Relaxed crystal structures

Zn2SiO4 (Pnma), relaxed in r2SCAN+rVV10:
{"group": "Pnma", "cell": {"a": 10.224, "b": 6.633, "c": 5.035}, "sites": [["Zn", "8d", 0.1559, 0.0004, 0.169], ["Si", "4c", 0.4093, 0.25, 0.17], ["O", "4c", 0.062, 0.25, 0.2394], ["O", "4c", 0.3903, 0.25, 0.8483], ["O", "8d", 0.1619, 0.5484, 0.7869]]}

Cd2SiO4 (Pnma), relaxed in r2SCAN+rVV10:
{"group": "Pnma", "cell": {"a": 10.733, "b": 7.497, "c": 5.302}, "sites": [["Cd", "8d", 0.1438, 0.0003, 0.1864], ["Si", "4c", 0.4024, 0.25, 0.1806], ["O", "4c", 0.0476, 0.25, 0.2274], ["O", "4c", 0.3884, 0.25, 0.8739], ["O", "8d", 0.1618, 0.5671, 0.7858]]}

Cd2GeO4 (Pnma), relaxed in r2SCAN+rVV10:
{"group": "Pnma", "cell": {"a": 10.805, "b": 7.68, "c": 5.318}, "sites": [["Cd", "8d", 0.1469, 0.0013, 0.1635], ["Ge", "4c", 0.4104, 0.25, 0.1532], ["O", "4c", 0.064, 0.25, 0.2415], ["O", "4c", 0.3938, 0.25, 0.825], ["O", "8d", 0.1569, 0.5553, 0.7592]]}

Zn2GeO4 (Pnma), relaxed in r2SCAN+rVV10:
{"group": "Pnma", "cell": {"a": 10.486, "b": 6.693, "c": 5.119}, "sites": [["Zn", "8d", 0.1597, 0.0006, 0.1542], ["Ge", "4c", 0.4145, 0.25, 0.1561], ["O", "4c", 0.0732, 0.25, 0.2411], ["O", "4c", 0.3942, 0.25, 0.8156], ["O", "8d", 0.1628, 0.5359, 0.776]]}

Zn2GeO4 (Pnma), relaxed in r2SCAN:
{"group": "Pnma", "cell": {"a": 10.582, "b": 6.717, "c": 5.162}, "sites": [["Zn", "8d", 0.1599, 0.0006, 0.165], ["Ge", "4c", 0.4122, 0.25, 0.1669], ["O", "4c", 0.071, 0.25, 0.2398], ["O", "4c", 0.391, 0.25, 0.8291], ["O", "8d", 0.1646, 0.5381, 0.7894]]}

Zn2SnO4 (Pbam), relaxed in r2SCAN+rVV10:
{"group": "Pbam", "cell": {"a": 5.174, "b": 9.532, "c": 3.246}, "sites": [["Zn", "4g", 0.0131, 0.3243, 0], ["Sn", "2b", 0, 0, 0.5], ["O", "4g", 0.1474, 0.1193, 0], ["O", "4h", 0.1916, 0.3737, 0.5]]}

Zn2SnO4 (R-3), relaxed in r2SCAN+rVV10:
{"group": "R-3", "cell": {"a": 14.246, "c": 9.162}, "sites": [["Zn", "18f", 0.0714, 0.2508, 0.0839], ["Zn", "18f", 0.0332, 0.2089, 0.3952], ["Sn", "18f", 0.2664, 0.2146, 0.2488], ["O", "18f", 0.1239, 0.2064, 0.2434], ["O", "18f", 0.3464, 0.35, 0.3792], ["O", "18f", 0.2383, 0.1204, 0.4279], ["O", "18f", 0.2393, 0.096, 0.0973]]}

Zn2SnO4 (I-42d), relaxed in r2SCAN+rVV10:
{"group": "I-42d", "cell": {"a": 7.18, "c": 6.545}, "sites": [["Zn", "8d", 0.1281, 0.25, 0.125], ["Sn", "4b", 0, 0, 0.5], ["O", "16e", 0.2434, 0.4963, 0.1113]]}
